Relaxed structures: Y3FeIn5

In Y3FeIn5, every In atom was replaced by Mg, Al or Ga. Each began in the structure of Y3FeIn5, and the atoms and the lattice relaxed within its symmetry.

Y3FeIn5 (P-62m), spin-polarized, not the ground state, relaxed in SOGGA (VASP):
{"group": "P-62m", "cell": {"a": 7.404, "c": 4.315}, "sites": [["Fe", "1a", 0, 0, 0], ["In", "2d", "1/3", "2/3", 0.5], ["In", "3g", 0, 0.7625, 0.5], ["Y", "3f", 0, 0.3965, 0]]}

Y3FeIn5 (P-62m), spin-polarized, not the ground state, relaxed in LDA (GPAW):
{"group": "P-62m", "cell": {"a": 7.318, "c": 4.262}, "sites": [["Fe", "1a", 0, 0, 0], ["In", "2d", "1/3", "2/3", 0.5], ["In", "3g", 0, 0.763, 0.5], ["Y", "3f", 0, 0.3898, 0]]}

Y3FeIn5 (P-62m), spin-polarized, not the ground state, relaxed in HISS (our DFT code) (doubtful):
{"group": "P-62m", "cell": {"a": 7.51, "c": 4.457}, "sites": [["Fe", "1a", 0, 0, 0], ["In", "2d", "1/3", "2/3", 0.5], ["In", "3g", 0, 0.7598, 0.5], ["Y", "3f", 0, 0.4178, 0]]}

Y3FeIn5 (P-62m), spin-polarized, not the ground state, relaxed in HSE06 (our DFT code) (doubtful):
{"group": "P-62m", "cell": {"a": 7.541, "c": 4.443}, "sites": [["Fe", "1a", 0, 0, 0], ["In", "2d", "1/3", "2/3", 0.5], ["In", "3g", 0, 0.7599, 0.5], ["Y", "3f", 0, 0.4164, 0]]}

Y3FeMg5 (P-62m), spin-polarized, not the ground state, relaxed in SOGGA (VASP):
{"group": "P-62m", "cell": {"a": 7.599, "c": 4.325}, "sites": [["Fe", "1a", 0, 0, 0], ["Mg", "2d", "1/3", "2/3", 0.5], ["Mg", "3g", 0, 0.7679, 0.5], ["Y", "3f", 0, 0.3848, 0]]}

Y3FeMg5 (P-62m), spin-polarized, not the ground state, relaxed in HISS (our DFT code):
{"group": "P-62m", "cell": {"a": 7.778, "c": 4.402}, "sites": [["Fe", "1a", 0, 0, 0], ["Mg", "2d", "1/3", "2/3", 0.5], ["Mg", "3g", 0, 0.7664, 0.5], ["Y", "3f", 0, 0.4062, 0]]}

Y3FeMg5 (P-62m), spin-polarized, not the ground state, relaxed in HSE06 (our DFT code):
{"group": "P-62m", "cell": {"a": 7.75, "c": 4.401}, "sites": [["Fe", "1a", 0, 0, 0], ["Mg", "2d", "1/3", "2/3", 0.5], ["Mg", "3g", 0, 0.7654, 0.5], ["Y", "3f", 0, 0.4018, 0]]}

Y3FeAl5 (P-62m), spin-polarized, not the ground state, relaxed in SOGGA (VASP):
{"group": "P-62m", "cell": {"a": 6.903, "c": 4.271}, "sites": [["Al", "2d", "1/3", "2/3", 0.5], ["Al", "3g", 0, 0.7726, 0.5], ["Fe", "1a", 0, 0, 0], ["Y", "3f", 0, 0.4055, 0]]}

Y3FeAl5 (P-62m), spin-polarized, not the ground state, relaxed in HISS (our DFT code) (doubtful):
{"group": "P-62m", "cell": {"a": 7.026, "c": 4.338}, "sites": [["Al", "2d", "1/3", "2/3", 0.5], ["Al", "3g", 0, 0.7636, 0.5], ["Fe", "1a", 0, 0, 0], ["Y", "3f", 0, 0.4239, 0]]}

Y3FeAl5 (P-62m), spin-polarized, not the ground state, relaxed in HSE06 (our DFT code) (doubtful):
{"group": "P-62m", "cell": {"a": 7.036, "c": 4.327}, "sites": [["Al", "2d", "1/3", "2/3", 0.5], ["Al", "3g", 0, 0.7642, 0.5], ["Fe", "1a", 0, 0, 0], ["Y", "3f", 0, 0.4233, 0]]}

Y3FeGa5 (P-62m), spin-polarized, relaxed in SOGGA (VASP):
{"group": "P-62m", "cell": {"a": 6.809, "c": 4.161}, "sites": [["Fe", "1a", 0, 0, 0], ["Ga", "2d", "1/3", "2/3", 0.5], ["Ga", "3g", 0, 0.767, 0.5], ["Y", "3f", 0, 0.4078, 0]]}

Y3FeGa5 (P-62m), spin-polarized, relaxed in LDA (GPAW) (doubtful):
{"group": "P-62m", "cell": {"a": 6.734, "c": 4.155}, "sites": [["Fe", "1a", 0, 0, 0], ["Ga", "2d", "1/3", "2/3", 0.5], ["Ga", "3g", 0, 0.7694, 0.5], ["Y", "3f", 0, 0.3999, 0]]}

Y3FeGa5 (P-62m), spin-polarized, relaxed in r2SCAN (our DFT code) (doubtful):
{"group": "P-62m", "cell": {"a": 6.938, "c": 4.201}, "sites": [["Fe", "1a", 0, 0, 0], ["Ga", "2d", "1/3", "2/3", 0.5], ["Ga", "3g", 0, 0.7629, 0.5], ["Y", "3f", 0, 0.4167, 0]]}

Y3FeGa5 (P-62m), spin-polarized, relaxed in HISS (our DFT code) (doubtful):
{"group": "P-62m", "cell": {"a": 6.968, "c": 4.235}, "sites": [["Fe", "1a", 0, 0, 0], ["Ga", "2d", "1/3", "2/3", 0.5], ["Ga", "3g", 0, 0.758, 0.5], ["Y", "3f", 0, 0.424, 0]]}

Y3FeGa5 (P-62m), spin-polarized, relaxed in HSE06 (our DFT code) (doubtful):
{"group": "P-62m", "cell": {"a": 6.991, "c": 4.234}, "sites": [["Fe", "1a", 0, 0, 0], ["Ga", "2d", "1/3", "2/3", 0.5], ["Ga", "3g", 0, 0.7593, 0.5], ["Y", "3f", 0, 0.424, 0]]}

Y3FeMg5 (P-62m), held on the lattice of Y3FeIn5, spin-polarized, relaxed in PBEsol (VASP):
{"group": "P-62m", "cell": {"a": 7.429, "c": 4.324}, "sites": [["Fe", "1a", 0, 0, 0], ["Mg", "2d", "1/3", "2/3", 0.5], ["Mg", "3g", 0, 0.7684, 0.5], ["Y", "3f", 0, 0.3869, 0]]}

Y3FeMg5 (P-62m), held on the lattice of Y3FeIn5, spin-polarized, relaxed in SOGGA (VASP):
{"group": "P-62m", "cell": {"a": 7.406, "c": 4.313}, "sites": [["Fe", "1a", 0, 0, 0], ["Mg", "2d", "1/3", "2/3", 0.5], ["Mg", "3g", 0, 0.768, 0.5], ["Y", "3f", 0, 0.3886, 0]]}

Y3FeMg5 (P-62m), held on the lattice of Y3FeIn5, spin-polarized, relaxed in HISS (our DFT code):
{"group": "P-62m", "cell": {"a": 7.508, "c": 4.457}, "sites": [["Fe", "1a", 0, 0, 0], ["Mg", "2d", "1/3", "2/3", 0.5], ["Mg", "3g", 0, 0.7675, 0.5], ["Y", "3f", 0, 0.4084, 0]]}

Y3FeMg5 (P-62m), held on the lattice of Y3FeIn5, spin-polarized, relaxed in HSE06 (our DFT code) (doubtful):
{"group": "P-62m", "cell": {"a": 7.541, "c": 4.443}, "sites": [["Fe", "1a", 0, 0, 0], ["Mg", "2d", "1/3", "2/3", 0.5], ["Mg", "3g", 0, 0.7664, 0.5], ["Y", "3f", 0, 0.4039, 0]]}
